Relaxed point defects in Ta3Ru (P4/mmm)

Each is one defect in a periodic cell, named by the atoms that it adds and removes. Nearby atoms may have rearranged, and its site needn't be the most stable one. Unless it was free, the lattice is the bulk crystal's, which may come from another functional.

One interstitial H atom (HRu8Ta24), relaxed in r2SCAN with the lattice free:
33
Lattice="-6.4082 -6.3948 0 -6.4082 6.3948 0 0 6.3948 -6.6026" pbc="T T T"
Ta -8.009 1.595 -4.903
Ta -11.209 4.792 -4.902
Ta -8.001 4.787 -4.9
Ta -4.8 4.793 -4.902
Ta -1.593 4.798 -4.9
Ta -7.995 7.99 -4.897
Ta -4.798 7.99 -4.916
Ta -4.829 1.595 -4.839
Ru -6.404 -0.007 -3.294
Ru -9.602 3.197 -3.307
Ru -6.404 3.196 -3.294
Ru -3.193 3.197 -3.298
Ru -9.602 6.387 -3.298
Ru -6.404 6.388 -3.31
Ru -3.193 6.387 -3.307
Ru -6.404 9.591 -3.31
Ta -11.237 1.595 -1.766
Ta -8.001 -1.608 -1.705
Ta -4.8 -1.602 -1.703
Ta -7.995 1.595 -1.708
Ta -4.798 1.595 -1.689
Ta -1.6 1.595 -1.702
Ta -8.001 4.798 -1.705
Ta -4.8 4.792 -1.703
Ta -9.602 -3.198 -0.001
Ta -6.41 -3.198 -0.001
Ta -3.184 -3.175 -0.001
Ta -9.593 -0.03 -0.001
Ta -6.405 -0.008 -0.001
Ta -3.194 -0.007 -0.001
H -10.595 1.595 -0.001
Ta -6.405 3.197 -0.001
Ta -6.41 6.388 -0.001
